Relaxed structures: Fm-3m YSe(100) on Fm-3m Au(100)

1 cell of YSe(100) on 2 of Au(100), with [01-1] along [001]; the film is strained by +1.3% and +1.3% in the plane and −0.1% along its normal. The learned potential PET-MAD placed the film on the substrate, for up to three pairs of terminations. DFT then relaxed up to 6 Å on each side of the interface, with the rest of the substrate held and the rest of the film rigid, and the same atoms of each slab alone.

The interface (12 Au, 5 Se and 5 Y atoms), relaxed in r2SCAN+rVV10:
22
Lattice="2.9074 2.9074 0 -2.9074 2.9074 0 0 0 38.4" pbc="T T F"
Au -1.451 4.355 6.684
Au 1.456 4.355 6.684
Au 0.001 2.9 8.721
Au 0.001 5.807 8.721
Au -1.447 1.457 10.789
Au -1.447 4.364 10.789
Au -2.901 2.913 12.815
Au 0.007 2.913 12.815
Au -1.448 1.46 14.827
Au 1.459 1.46 14.841
Au 0.005 0.008 16.93
Au 0.004 2.914 16.93
Y -1.443 4.368 19.155
Se -1.443 1.46 20.064
Se -1.443 4.366 22.734
Y -1.443 1.459 22.864
Se -1.442 1.458 25.683
Y -1.442 4.366 25.683
Se -1.442 4.365 28.472
Y -1.442 1.456 28.606
Y -1.445 4.367 31.186
Se -1.446 1.46 31.565

The strained slab of Fm-3m YSe(100) alone (5 Se and 5 Y atoms), relaxed in r2SCAN+rVV10:
10
Lattice="2.9074 2.9074 0 -2.9074 2.9074 0 0 0 25.6" pbc="T T F"
Se -1.44 1.457 6.893
Y -1.44 4.365 7.299
Y -1.438 1.456 9.87
Se -1.438 4.364 10.009
Se -1.437 1.458 12.804
Y -1.437 4.365 12.804
Se -1.437 4.365 15.593
Y -1.438 1.456 15.727
Y -1.44 4.367 18.306
Se -1.44 1.459 18.685
